Relaxed structures: Cu5Sn4 with Ag on 3 of 15 Cu sites

The cell and atoms relaxed within their starting symmetry. The learned potential PET-MAD chose the sites of any additives.

The crystal (Ag3Cu12Sn12), relaxed in r2SCAN:
27
Lattice="7.4191 -0.063 -0.0036 -3.7642 6.4689 -0.0023 -0.0039 -0.1047 10.437" pbc="T T T"
Sn 5.036 0.092 0.031
Sn 1.001 2.236 0.26
Cu 3.55 2.097 1.306
Cu -0.389 4.38 1.305
Cu 3.657 6.301 1.306
Sn 2.162 4.271 2.467
Sn 6.013 1.799 2.575
Cu 4.739 4.165 2.623
Sn 2.371 0.125 2.726
Cu 3.591 2.158 3.913
Ag -0.241 4.241 3.859
Cu 3.554 6.267 3.903
Sn 1.14 1.991 5.047
Sn 4.897 0.068 5.205
Sn 4.601 4.202 5.385
Cu 7.3 -0.03 6.502
Cu 3.457 2.065 6.508
Ag -0.122 4.127 6.505
Sn -1.39 6.333 7.626
Sn 2.515 4.318 7.84
Sn 5.788 1.817 7.857
Cu 1.043 2.083 7.885
Cu 0.007 -0.011 9.143
Cu 3.389 1.956 9.132
Ag -0.154 4.221 9.195
Sn 4.583 4.031 10.294
Cu 2.37 -0.106 10.413
